Relaxed surfaces of TaW (Fd-3m)

Miller indices refer to the conventional cell with roughly a = 6.5 Å. A slab's termination, or an adsorbate's site, needn't be the most stable one. Unless it was free, the lattice is the bulk crystal's, which may come from another functional.

A (110) slab (8 Ta and 8 W atoms), relaxed in RPBE:
16
Lattice="4.6047 0 0 0 6.512 0 0 0 21.807" pbc="T T F"
Ta 3.454 0.842 7.44
Ta 1.151 5.67 7.44
W 1.151 2.461 7.582
W 3.454 4.051 7.582
W 1.151 0.805 9.719
W 3.454 5.707 9.719
Ta 3.454 2.435 9.762
Ta 1.151 4.077 9.762
Ta 3.454 0.821 12.045
Ta 1.151 5.691 12.045
W 1.151 2.451 12.088
W 3.454 4.061 12.088
W 1.151 0.795 14.225
W 3.454 5.717 14.225
Ta 3.454 2.414 14.367
Ta 1.151 4.098 14.367

A (110) slab with H added as an adsorbate (1 H, 16 Ta and 16 W atoms), relaxed in RPBE with the first 16 atoms held:
33
Lattice="4.6047 6.512 0 -4.6047 6.512 0 0 0 21.807" pbc="T T F"
Ta -3.454 5.67 6.19
Ta 1.151 5.67 6.19
Ta -1.151 7.354 6.19
Ta 3.454 7.354 6.19
W 1.151 2.461 6.332
W -1.151 4.051 6.332
W 1.151 8.973 6.332
W -1.151 10.563 6.332
Ta -1.151 2.435 8.512
Ta 1.151 4.077 8.512
W -1.151 5.707 8.469
W 3.454 5.707 8.469
W -3.454 7.317 8.469
W 1.151 7.317 8.469
Ta -1.151 8.947 8.512
Ta 1.151 10.589 8.512
W 1.158 2.448 10.839
W -1.156 4.062 10.837
Ta -3.454 5.696 10.798
Ta 1.145 5.687 10.796
Ta -1.147 7.335 10.794
Ta 3.448 7.334 10.805
W 1.147 8.969 10.841
W -1.158 10.575 10.835
W -1.159 5.709 12.983
W 3.423 5.709 12.99
W -3.424 7.314 12.981
W 1.107 7.311 12.975
Ta -1.163 2.424 13.13
Ta 1.157 4.093 13.125
Ta -1.152 8.94 13.133
Ta 1.152 10.618 13.123
H -0.401 0.706 14.085

A (110) slab with H added as an adsorbate (1 H, 16 Ta and 16 W atoms), relaxed in RPBE with the first 16 atoms held:
33
Lattice="4.6047 6.512 0 -4.6047 6.512 0 0 0 21.807" pbc="T T F"
Ta -3.454 5.67 6.19
Ta 1.151 5.67 6.19
Ta -1.151 7.354 6.19
Ta 3.454 7.354 6.19
W 1.151 2.461 6.332
W -1.151 4.051 6.332
W 1.151 8.973 6.332
W -1.151 10.563 6.332
Ta -1.151 2.435 8.512
Ta 1.151 4.077 8.512
W -1.151 5.707 8.469
W 3.454 5.707 8.469
W -3.454 7.317 8.469
W 1.151 7.317 8.469
Ta -1.151 8.947 8.512
Ta 1.151 10.589 8.512
W 1.161 2.448 10.834
W -1.152 4.059 10.84
Ta -3.453 5.691 10.808
Ta 1.146 5.688 10.794
Ta -1.146 7.336 10.794
Ta 3.453 7.333 10.808
W 1.152 8.965 10.84
W -1.161 10.576 10.834
W -1.133 5.711 12.98
W 3.422 5.716 12.989
W -3.422 7.308 12.989
W 1.133 7.313 12.98
Ta -1.166 2.43 13.128
Ta 1.159 4.091 13.129
Ta -1.159 8.933 13.129
Ta 1.166 10.594 13.128
H 0 0 14.253
